Relaxed surfaces of GeO2 (P3121)

Miller indices refer to the conventional cell with roughly a = 5.0 Å, c = 5.7 Å. A slab's termination, or an adsorbate's site, needn't be the most stable one. Unless it was free, the lattice is the bulk crystal's, which may come from another functional.

A (0001) slab (9 Ge and 18 O atoms), relaxed in r2SCAN with the first 13 atoms held:
27
Lattice="4.9883 0 0 -2.4941 4.32 0 0 0 30.057" pbc="T T F"
Ge 1.369 2.371 11.244
O 0.75 3.918 11.755
O 1.22 1.309 12.626
Ge 2.25 0 13.136
O -1.274 3.011 13.647
O 3.244 0.402 14.518
Ge -1.125 1.949 15.029
O 0.524 1.711 15.539
O 3.018 2.609 16.41
Ge 1.369 2.371 16.921
O 0.75 3.918 17.431
O 1.22 1.309 18.302
Ge 2.25 0 18.813
O 1.866 1.551 7.78
O -0.652 2.833 7.874
O 1.956 4.313 7.993
Ge 0.261 1.462 8.425
Ge 2.739 2.858 8.531
O 0.313 1.5 10.162
O 2.8 2.725 10.299
O -1.265 3.258 19.758
O 3.533 0.479 19.895
Ge -1.35 3.376 21.526
Ge 3.591 0.505 21.632
O 0.275 0.462 22.064
O 2.861 1.981 22.183
O 0.218 3.48 22.277

A (0001) slab (12 Ge and 24 O atoms), relaxed in r2SCAN with the first 12 atoms held:
36
Lattice="4.9883 0 0 -2.4941 4.32 0 0 0 35.7331" pbc="T T F"
O 3.244 0.402 14.518
Ge -1.125 1.949 15.029
O 0.524 1.711 15.539
O 3.018 2.609 16.41
Ge 1.369 2.371 16.921
O 0.75 3.918 17.431
O 1.22 1.309 18.302
Ge 2.25 0 18.813
O -1.274 3.011 19.323
O 3.244 0.402 20.194
Ge -1.125 1.949 20.705
O 0.524 1.711 21.215
O 1.655 1.437 7.805
O -0.837 2.724 7.908
O 1.759 4.214 7.99
Ge 0.059 1.348 8.475
Ge 2.538 2.755 8.521
O 0.112 1.358 10.224
O 2.584 2.64 10.278
Ge 1.155 2.318 11.237
O 0.535 3.886 11.687
O 1.294 1.446 12.737
Ge 2.214 0.027 13.157
O -1.305 3.034 13.665
O 3.014 2.647 22.068
Ge 1.363 2.416 22.576
O 0.595 3.922 22.996
O 1.355 1.48 24.046
Ge 2.403 0.159 24.496
O 3.756 0.582 25.509
O -1.084 3.402 25.455
Ge -1.16 3.5 27.213
Ge 3.791 0.623 27.258
O 0.459 0.584 27.743
O 3.048 2.087 27.825
O 0.421 3.605 27.928

A (10-10) slab (18 Ge and 36 O atoms), relaxed in r2SCAN with the first 20 atoms held:
54
Lattice="7.5565 0 0 0.9707 7.4939 0 0 0 26.8599" pbc="T T F"
Ge 2.681 2.681 11.27
Ge 6.945 6.428 11.27
O 2.3 1.023 11.672
O 6.563 4.769 11.672
O 5.678 0.045 12.579
O 2.385 3.792 12.579
O 7.294 2.392 12.981
O 4.001 6.139 12.981
Ge 2.325 0.221 13.219
Ge 6.589 3.968 13.219
Ge 6.814 0.845 13.641
Ge 3.521 4.592 13.641
O 4.993 3.69 13.879
O 1.7 7.437 13.879
O 3.264 1.245 14.28
O 7.528 4.991 14.28
O 6.022 0.973 15.188
O 2.729 4.72 15.188
Ge 4.328 0.808 15.59
Ge 1.035 4.555 15.59
O 1.502 1.934 7.259
O 4.421 6.744 7.503
Ge 2.806 0.834 7.813
O 4.14 1.917 7.999
O 0.896 5.729 8.13
O 5.588 4.281 8.544
Ge 0.755 2.035 8.891
Ge 4.864 5.805 8.968
O 1.656 0.46 9.215
O 6.644 1.824 9.224
Ge 5.131 2.722 9.175
Ge 1.834 6.16 9.409
O 3.394 5.42 9.832
O 5.884 6.849 9.935
O 1.567 3.137 9.977
O 4.369 2.714 10.748
O 1.096 6.555 10.968
O 0.69 2.877 15.889
O 5.049 6.633 16.114
O 4.019 1.972 16.883
O 0.754 5.661 16.924
O 1.521 0.453 17.029
Ge 0.987 2.095 17.449
O 6.664 1.54 17.645
O 5.639 4.262 17.636
Ge 4.944 5.878 17.686
Ge 1.921 6.538 17.892
Ge 5.217 2.636 17.969
O 3.339 5.624 18.317
O 1.537 2.974 18.725
O 5.87 6.757 18.862
Ge 6.144 0.447 19.047
O 1.046 7.098 19.357
O 5.22 1.881 19.601

A (11-21) slab (15 Ge and 30 O atoms), relaxed in r2SCAN with the first 18 atoms held:
45
Lattice="7.5565 0 0 2.6171 7.0888 0 0 0 26.6324" pbc="T T F"
Ge 5.298 6.582 11.117
Ge 4.942 3.444 11.163
O 3.346 2.822 11.517
Ge 1.874 3.681 11.878
O 2.354 5.31 12.298
O 5.882 3.608 12.628
O 6.563 0.904 12.708
O 5.002 6.665 12.832
O 1.082 2.84 13.183
Ge 6.945 2.464 13.4
Ge 9.206 6.414 13.446
O 7.61 5.792 13.8
Ge 6.138 6.652 14.162
O 4.001 1.192 14.581
O 2.589 6.579 14.912
O 3.27 3.875 14.992
O 6.648 2.547 15.116
O 5.346 5.811 15.466
O 5.313 4.6 7.271
O 3.653 7.074 7.644
Ge 3.995 5.359 7.848
O 8.147 2.728 8.285
O 2.65 4.48 8.532
O 7.808 6.013 8.765
Ge 0.82 1.12 8.975
Ge 8.511 4.38 8.953
Ge 5.46 0.362 9.929
O 7.195 0.308 9.995
O 5.365 2.176 9.962
O 2.191 0.802 10.061
O 4.874 5.034 10.398
O 8.248 3.862 10.623
O 7.052 6.847 11.198
Ge 3.283 2.282 15.735
Ge 3.651 5.445 15.688
O 1.655 1.763 16.091
O 8.045 6.855 16.308
Ge 7.744 2.61 16.488
O 8.002 4.157 17.217
O 4.138 2.163 17.287
O 2.979 5.468 17.322
Ge 8.773 5.673 17.43
Ge 5.397 0.986 17.593
O 6.917 1.814 17.784
O 8.223 6.724 18.782

A (30-32) slab (24 Ge and 48 O atoms), relaxed in r2SCAN with the first 33 atoms held:
72
Lattice="4.9883 0 0 0 19.0947 0 0 0 25.8386" pbc="T T F"
Ge 3.863 5.867 10.667
O 0.75 0.006 10.802
O 1.22 13.635 10.955
Ge 4.744 1.42 11.069
O 1.22 8.299 11.184
O 0.75 2.834 11.336
Ge 3.863 16.067 11.472
O 3.018 17.598 11.508
O 0.524 16.415 11.914
Ge 1.369 17.946 11.951
O 3.244 12.084 12.087
O 3.714 6.619 12.239
Ge 2.25 13.498 12.353
O 3.714 1.283 12.468
O 3.244 14.912 12.62
Ge 1.369 9.051 12.756
O 0.524 10.581 12.792
O 3.018 9.398 13.198
Ge 3.863 10.929 13.235
O 0.75 5.068 13.371
O 1.22 18.697 13.523
Ge 4.744 6.482 13.637
O 1.22 13.361 13.752
O 0.75 7.896 13.904
Ge 3.863 2.034 14.04
O 3.018 3.565 14.077
O 0.524 2.382 14.482
Ge 1.369 3.913 14.519
O 3.244 17.146 14.655
O 3.714 11.681 14.807
Ge 2.25 18.56 14.922
O 3.714 6.344 15.036
O 3.244 0.879 15.188
O 4.425 16.9 7.241
O 1.745 0.06 7.663
O 4.216 0.724 7.712
Ge 0.211 18.373 7.989
O 0.698 14.302 8.232
Ge 2.689 1.296 8.458
O 2.558 9.629 8.534
O 1.668 2.8 8.573
Ge 4.893 15.82 8.61
O 2.74 12.479 8.956
O 0.197 11.505 9.092
Ge 3.528 10.961 9.297
Ge 1.113 12.986 9.325
O 0.801 17.2 9.258
O 3.279 7.1 9.574
O 3.72 15.373 9.856
O 3.351 1.479 10.042
Ge 1.421 3.829 10.05
O 0.421 5.303 9.971
Ge 2.57 8.624 10.029
O 2.962 4.38 10.621
O 3.606 9.904 10.736
O 1.101 10.115 15.222
Ge 1.462 14.045 15.346
O 0.629 15.583 15.412
Ge 3.971 15.99 15.621
O 3.096 14.488 15.849
Ge 0.067 11.359 15.966
O 1.241 4.73 16.055
O 1.307 18.153 16.281
O 0.81 12.871 16.443
Ge 3.648 7.106 16.606
Ge 1.098 9.065 16.665
O 2.786 8.631 16.785
O 0.326 7.527 16.978
O 0.111 10.364 17.462
Ge 1.703 4.882 17.728
O 3.097 5.94 17.764
O 0.913 4.272 19.001

A (30-31) slab (24 Ge and 48 O atoms), relaxed in r2SCAN with the first 34 atoms held:
72
Lattice="4.9883 0 0 2.4941 17.5676 0 0 0 24.3258" pbc="T T F"
O 0.75 4.044 10.019
Ge 6.357 10.42 10.041
O 0.75 1.168 10.119
Ge 4.744 2.606 10.069
O 3.714 7.935 10.07
Ge 3.863 12.358 10.097
O 6.208 14.844 10.068
O 3.018 10.857 10.397
O 5.512 17.424 11.137
O 5.738 9.545 11.415
Ge 6.357 15.922 11.437
Ge 1.369 0.292 11.493
O 3.714 2.778 11.464
O 5.738 6.669 11.515
Ge 4.744 8.107 11.465
O 3.714 13.436 11.466
O 3.018 16.359 11.793
O 3.018 5.358 12.533
Ge 3.863 3.856 12.833
O 5.738 15.047 12.811
O 1.22 1.37 12.862
Ge 1.369 5.794 12.889
O 3.714 8.28 12.86
O 5.738 12.171 12.911
Ge 4.744 13.609 12.861
O 5.512 4.293 13.189
O 3.018 10.86 13.929
O 3.244 2.981 14.207
Ge 3.863 9.358 14.229
O 3.244 0.105 14.306
Ge 2.25 1.543 14.257
O 1.22 6.872 14.258
Ge 6.357 11.296 14.284
O 3.714 13.782 14.256
O 4.268 1.074 7.031
O 1.781 0.412 7.088
O 6.996 15.669 7.207
O 1.732 3.31 7.334
O 3.401 7.647 7.428
O 3.873 10.642 7.533
Ge 2.727 1.787 7.581
Ge 2.749 17.275 7.603
Ge 3.022 9.296 7.875
O 5.591 6.069 8.181
Ge 1.562 4.615 8.568
O 1.458 9.293 8.687
Ge 4.034 6.68 8.751
O 3.281 13.386 8.773
Ge 2.463 14.927 8.799
O 3.12 5.232 9.049
O 3.34 2.393 9.081
O 3.32 16.46 9.119
O 5.52 11.922 9.781
O 5.52 9.794 14.545
O 0.846 1.756 15.244
O 3.32 5.256 15.207
O 3.12 16.484 15.277
Ge 2.463 6.79 15.526
O 3.281 8.33 15.553
O 6.446 12.424 15.639
Ge 4.034 15.037 15.574
Ge 6.551 17.102 15.758
O 5.591 15.647 16.145
Ge 3.022 12.421 16.451
Ge 5.221 2.361 16.745
Ge 2.749 4.441 16.723
O 3.873 11.074 16.793
O 3.401 14.07 16.897
O 4.226 0.839 16.992
O 2.007 6.048 17.119
O 4.276 3.737 17.238
O 1.774 3.075 17.295

A (11-22) slab (18 Ge and 36 O atoms), relaxed in r2SCAN with the first 22 atoms held:
54
Lattice="7.5565 0 0 0 8.6399 0 0 0 26.5408" pbc="T T F"
O 5.263 1.309 11.371
O 2.505 0.402 11.642
O 6.227 3.918 11.593
Ge 4.199 0 11.808
Ge 1.713 1.949 11.77
O 7.144 6.929 12.097
Ge 6.202 2.371 12.395
O 2.849 3.011 12.57
O 0.241 1.711 12.672
O 3.616 5.629 13.244
O 0.859 4.722 13.516
O 4.581 8.238 13.466
Ge 0.067 6.269 13.644
Ge 2.553 4.32 13.681
O 5.497 2.609 13.97
Ge 4.556 6.691 14.268
O 1.203 7.33 14.444
O 6.151 6.031 14.545
O 1.97 1.309 15.118
O 2.935 3.918 15.34
O 6.769 0.402 15.389
Ge 5.977 1.949 15.517
O 1.285 2.009 7.901
O 6.328 0.762 8.114
O 2.391 4.886 8.541
Ge 0.532 0.596 8.672
O 1.247 7.647 8.686
O 3.719 2.059 8.832
Ge 5.414 1.974 8.903
Ge 2.262 3.166 8.865
O 6.29 3.446 8.903
O 6.812 6.111 9.553
Ge 3.126 6.059 9.928
Ge 5.979 4.731 10.106
O 4.249 4.774 10.215
O 0.098 0.362 10.397
O 1.394 2.913 10.359
O 4.24 7.446 10.445
Ge 0.365 7.187 10.472
O 1.772 6.216 10.968
Ge 0.889 8.614 15.564
O 3.756 6.504 15.825
Ge 2.914 2.324 16.241
O 0.573 5.445 16.191
O 4.472 1.548 16.293
O 7.112 2.91 16.468
Ge 3.491 5.018 16.898
O 5.132 4.503 17.138
Ge 6.849 4.559 17.068
O 1.057 8.093 17.246
O 2.716 3.371 17.616
Ge 1.067 6.38 17.647
O 2.679 5.967 18.148
O 7.354 5.49 18.539

A (11-22) slab (27 Ge and 54 O atoms), relaxed in r2SCAN with the first 22 atoms held:
81
Lattice="7.5565 0 0 0 8.6399 0 0 0 32.1612" pbc="T T F"
O 5.497 2.609 13.97
Ge 4.556 6.691 14.268
O 1.203 7.33 14.444
O 6.151 6.031 14.545
O 1.97 1.309 15.118
O 2.935 3.918 15.34
O 6.769 0.402 15.389
Ge 5.977 1.949 15.517
Ge 0.906 0 15.555
O 3.851 6.929 15.844
Ge 2.909 2.371 16.142
O 7.113 3.011 16.317
O 4.505 1.711 16.419
O 0.323 5.629 16.991
O 1.288 8.238 17.213
O 5.123 4.722 17.263
Ge 6.817 4.32 17.428
Ge 4.33 6.269 17.391
O 2.204 2.609 17.717
Ge 1.263 6.691 18.015
O 5.467 7.33 18.191
O 2.859 6.031 18.292
O 1.139 2.025 8.024
O 6.155 0.745 8.278
Ge 0.345 0.6 8.719
O 2.52 4.756 8.654
O 1.009 7.628 8.659
O 3.61 1.947 8.949
Ge 2.216 3.042 8.999
O 6.162 3.325 9.188
Ge 5.288 1.842 9.296
O 6.75 5.999 9.635
Ge 3.11 5.854 10.006
O 4.152 7.37 10.229
Ge 5.971 4.65 10.333
Ge 0.317 7.17 10.419
O 0.077 0.364 10.478
O 1.4 2.97 10.544
O 4.246 4.701 10.638
O 1.745 6.241 10.977
O 5.191 1.345 11.193
O 2.493 0.431 11.622
Ge 4.105 8.459 11.609
O 6.496 3.936 11.833
Ge 1.707 1.948 11.926
O 7.064 6.965 12.069
Ge 6.255 2.341 12.44
O 0.242 1.652 12.838
O 2.882 2.904 12.792
O 4.625 8.154 13.248
O 3.589 5.651 13.257
O 0.857 4.754 13.554
Ge 0.051 6.309 13.578
Ge 2.534 4.341 13.711
O 6.326 1.374 18.6
Ge 5.23 0.131 19.11
O 3.545 0.544 19.111
O 7.149 3.955 19.116
Ge 2.708 2.072 19.315
O 0.648 7.034 19.617
Ge 7.132 2.358 19.823
O 3.768 3.301 19.994
O 1.194 1.781 20.147
O 5.854 8.297 20.693
O 1.73 4.811 21.055
O 4.39 5.839 21.067
Ge 0.997 6.373 21.2
O 6.219 2.248 21.304
Ge 3.405 4.414 21.294
O 3.164 1.296 21.824
Ge 5.548 6.901 21.777
O 7.042 6.045 22.002
O 2.088 7.349 22.186
Ge 6.142 0.926 22.523
Ge 1.927 0.366 22.734
O 0.231 0.568 22.885
O 3.534 3.862 22.957
O 5.273 8.042 23.066
Ge 3.707 2.159 23.326
O 5.365 1.923 23.764
O 2.543 1.165 24.231

A (20-21) slab (18 Ge and 36 O atoms), relaxed in r2SCAN with the first 20 atoms held:
54
Lattice="4.9883 0 0 2.4941 12.1463 0 0 0 25.5149" pbc="T T F"
O 6.208 8.853 10.49
O 0.75 0.566 10.988
Ge 4.744 2 11.103
O 0.75 3.434 11.219
O 3.714 7.294 11.717
O 5.512 11.292 11.848
Ge 6.357 9.766 11.974
Ge 3.863 11.685 12.252
O 3.018 10.159 12.377
O 3.714 2.012 12.509
O 5.738 5.871 13.006
Ge 4.744 7.305 13.122
O 5.738 8.739 13.238
O 1.22 0.452 13.735
O 3.018 4.451 13.867
Ge 3.863 2.925 13.992
Ge 1.369 4.844 14.27
O 5.512 3.318 14.396
O 3.714 7.316 14.527
O 5.738 11.176 15.025
O 3.201 2.026 7.005
O 3.863 4.974 7.373
Ge 2.938 3.654 7.593
O 2.669 9.769 7.716
O 0.409 0.489 7.98
O 5.351 11.531 8.147
Ge 3.726 0.896 8.234
Ge 3.663 11.117 8.368
O 1.433 3.58 8.489
O 3.206 7.376 9.027
Ge 2.576 8.959 9.328
O 3.677 1.905 9.696
O 5.545 6.003 9.884
O 3.638 10.277 9.929
Ge 1.391 4.489 9.994
Ge 3.883 6.347 10.254
O 3.049 4.819 10.438
Ge 2.278 0.466 15.076
O 3.358 1.813 15.23
O 6.156 5.843 15.673
O 2.935 9.571 15.882
Ge 3.787 8.018 16.127
Ge 6.343 10.093 16.308
O 1.313 0.939 16.52
O 5.331 8.737 16.68
O 2.171 3.825 17.089
O 3.177 6.869 17.245
Ge 1.775 5.702 17.36
Ge 2.206 2.272 17.74
O 6.696 11.222 17.691
Ge 5.02 0.59 17.854
O 3.86 1.85 17.978
O 5.83 5.828 18.698
O 1.25 1.316 18.922
